Computed properties of MgCd2Hg2O5 (P1)

MgCd2Hg2O5 was modelled from MgCd4O5 (I-4; itself a constructed crystal) by replacing 50% of the Cd by Hg in an ordered pattern.

Method
r2SCAN: meta-GGA DFT (our DFT code), gave the structure
HSE06: hybrid DFT (our DFT code), relaxed for itself
PBEsol: plane-wave DFT (our DFT code), relaxed for itself

Computing times, on virtual CPUs of a shared AMD EPYC server
Method | k-points | One run
r2SCAN (our DFT code) | 5×5×5 | 2 min on 1 CPU
PBEsol (our DFT code) | 5×5×5 | 69 s on 1 CPU
r2SCAN+rVV10 (our DFT code) | 5×5×5 | 79 s on 1 CPU
MGGAC (VASP) | 5×5×5 | not given
ωB97X (VASP) | 3×3×3 | not given
HSE06 (our DFT code) | 3×3×3 | 73 s on 1 CPU
HSE06 (VASP) | 3×3×3 | not given
One run is the wall time to compute the 10-atom cell from scratch, at fixed geometry with those k-points, plus any analysis of its bands, orbitals and charges, which differs between methods. Semilocal runs correct the energies, forces and stresses of HSE06 (our DFT code) for a coarse k-mesh, and a single run's time leaves them out.

Spin-orbit coupling is left out of the properties listed below, though the crystal holds Hg. The HSE06 k-mesh is coarse, which can put its gap about 0.1 eV off.

Structure
data_MgCd2Hg2O5
_symmetry_space_group_name_H-M 'P1'
_symmetry_Int_Tables_number 1
_cell_length_a 5.054
_cell_length_b 6.123
_cell_length_c 6.128
_cell_angle_alpha 79.98
_cell_angle_beta 65.76
_cell_angle_gamma 65.84
loop_
_atom_site_label
_atom_site_fract_x
_atom_site_fract_y
_atom_site_fract_z
O1 0.7478 0.4994 0.5074
O2 0.6036 0.095 0.276
O3 0.1388 0.2726 0.8936
O4 0.9434 0.9073 0.7341
O5 0.3235 0.7278 0.0845
Mg1 0.0023 0.9998 0.9981
Cd1 0.7996 0.6005 0.8094
Hg1 0.3822 0.8122 0.4008
Hg2 0.2079 0.3919 0.1921
Cd2 0.6008 0.1935 0.604

Properties
Property | Method and value
Band gap (eV) | r2SCAN gives 0.00, HSE06 gives 0.80, PBEsol gives 0.00
Formation energy (eV/atom) | r2SCAN gives −1.121, HSE06 gives −0.985, PBEsol gives −1.015
Volume per atom (Å³) | r2SCAN gives 15.78, HSE06 gives 15.76, PBEsol gives 15.65
Bulk modulus (GPa) | PBEsol gives 102
Harmonic-mean electron mass (m_e) | HSE06 gives 0.156

It has no band gap in r2SCAN. ωB97X typically makes a semiconductor's gap 4.2 eV too wide. The hybrid ωB97X in the program VASP disagrees on the band gap, giving 5.32 eV.

Stability
At 0 K, r2SCAN finds no imaginary vibration at the zone centre.